Relaxed crystal structures

La2TiIr4Si3 (P-4m2), relaxed in r2SCAN:
{"group": "P-4m2", "cell": {"a": 4.15, "c": 10.438}, "sites": [["La", "2g", 0, 0.5, 0.2531], ["Ti", "1a", 0, 0, 0], ["Ir", "1c", 0.5, 0.5, 0.5], ["Ir", "1d", 0, 0, 0.5], ["Ir", "2g", 0, 0.5, 0.8612], ["Si", "1b", 0.5, 0.5, 0], ["Si", "2g", 0, 0.5, 0.6219]]}

Ti2Ru4BeSi (I41/amd), relaxed in r2SCAN:
{"group": "I4_1/amd", "origin": 1, "cell": {"a": 5.922, "c": 11.868}, "sites": [["Be", "4a", 0, 0, 0], ["Si", "4b", 0, 0, 0.5], ["Ti", "8e", 0, 0, 0.2501], ["Ru", "16f", 0.2488, 0.25, 0.125]]}

Ti2Co4BeSi (I41/amd), relaxed in r2SCAN:
{"group": "I4_1/amd", "origin": 1, "cell": {"a": 5.719, "c": 11.027}, "sites": [["Be", "4a", 0, 0, 0], ["Si", "4b", 0, 0, 0.5], ["Ti", "8e", 0, 0, 0.2476], ["Co", "16f", 0.25, 0.25, 0.125]]}

TiRu4Si3 (I41/amd), relaxed in r2SCAN:
{"group": "I4_1/amd", "origin": 1, "cell": {"a": 5.883, "c": 11.785}, "sites": [["Ti", "4a", 0, 0, 0], ["Si", "4b", 0, 0, 0.5], ["Si", "8e", 0, 0, 0.2455], ["Ru", "16f", 0.2602, 0.25, 0.125]]}

TiRu4BeSi2 (I41/amd), relaxed in r2SCAN:
{"group": "I4_1/amd", "origin": 1, "cell": {"a": 5.823, "c": 11.677}, "sites": [["Ti", "4a", 0, 0, 0], ["Be", "4b", 0, 0, 0.5], ["Si", "8e", 0, 0, 0.2418], ["Ru", "16f", 0.2639, 0.25, 0.125]]}

TiPt7BeSi (I4mm), relaxed in r2SCAN:
{"group": "I4mm", "cell": {"a": 3.932, "c": 19.075}, "sites": [["Pt", "2a", 0, 0, 0], ["Ti", "2a", 0, 0, 0.4964], ["Pt", "4b", 0, 0.5, 0.1024], ["Si", "2a", 0, 0, 0.1796], ["Pt", "4b", 0, 0.5, 0.2542], ["Be", "2a", 0, 0, 0.8259], ["Pt", "4b", 0, 0.5, 0.3989]]}

TiIrPt6BeSi (I4mm), relaxed in r2SCAN:
{"group": "I4mm", "cell": {"a": 3.911, "c": 19.1}, "sites": [["Ir", "2a", 0, 0, 0], ["Ti", "2a", 0, 0, 0.4976], ["Pt", "4b", 0, 0.5, 0.1025], ["Si", "2a", 0, 0, 0.1808], ["Pt", "4b", 0, 0.5, 0.255], ["Be", "2a", 0, 0, 0.8256], ["Pt", "4b", 0, 0.5, 0.3993]]}

TiRhPt6BeSi (I4mm), relaxed in r2SCAN:
{"group": "I4mm", "cell": {"a": 3.91, "c": 19.059}, "sites": [["Rh", "2a", 0, 0, 0], ["Ti", "2a", 0, 0, 0.4971], ["Pt", "4b", 0, 0.5, 0.1019], ["Si", "2a", 0, 0, 0.1797], ["Pt", "4b", 0, 0.5, 0.2545], ["Be", "2a", 0, 0, 0.8259], ["Pt", "4b", 0, 0.5, 0.3994]]}

TiRh2Pt5BeSi (I4mm), relaxed in r2SCAN:
{"group": "I4mm", "cell": {"a": 3.911, "c": 18.879}, "sites": [["Pt", "2a", 0, 0, 0], ["Ti", "2a", 0, 0, 0.4968], ["Pt", "4b", 0, 0.5, 0.1039], ["Si", "2a", 0, 0, 0.1843], ["Rh", "4b", 0, 0.5, 0.2538], ["Be", "2a", 0, 0, 0.8222], ["Pt", "4b", 0, 0.5, 0.3968]]}

RhPtSi (P4/nmm), relaxed in r2SCAN:
{"group": "P4/nmm", "origin": 1, "cell": {"a": 3.981, "c": 5.614}, "sites": [["Rh", "2a", 0, 0, 0], ["Pt", "2b", 0, 0, 0.5], ["Si", "2c", 0, 0.5, 0.2348]]}

TiRhPt6BeSi (Imm2), relaxed in r2SCAN:
{"group": "Imm2", "cell": {"a": 3.93, "b": 3.918, "c": 18.925}, "sites": [["Pt", "2a", 0, 0, 0], ["Ti", "2a", 0, 0, 0.5], ["Rh", "2b", 0, 0.5, 0.1018], ["Pt", "2b", 0, 0.5, 0.6013], ["Si", "2a", 0, 0, 0.1771], ["Pt", "2b", 0, 0.5, 0.2527], ["Pt", "2b", 0, 0.5, 0.7528], ["Be", "2a", 0, 0, 0.8245], ["Pt", "2b", 0, 0.5, 0.3983], ["Pt", "2b", 0, 0.5, 0.8977]]}

TiRhPt6BeSi (Cmmm), relaxed in r2SCAN:
{"group": "Cmmm", "cell": {"a": 3.906, "b": 37.717, "c": 3.887}, "sites": [["Be", "2a", 0, 0, 0], ["Be", "2c", 0.5, 0, 0.5], ["Pt", "4j", 0, 0.0387, 0.5], ["Pt", "4i", 0, 0.4612, 0], ["Rh", "4i", 0, 0.091, 0], ["Ti", "4j", 0, 0.4078, 0.5], ["Pt", "4j", 0, 0.1433, 0.5], ["Pt", "4i", 0, 0.3567, 0], ["Si", "4i", 0, 0.1831, 0], ["Pt", "4j", 0, 0.2212, 0.5], ["Pt", "4i", 0, 0.2786, 0]]}
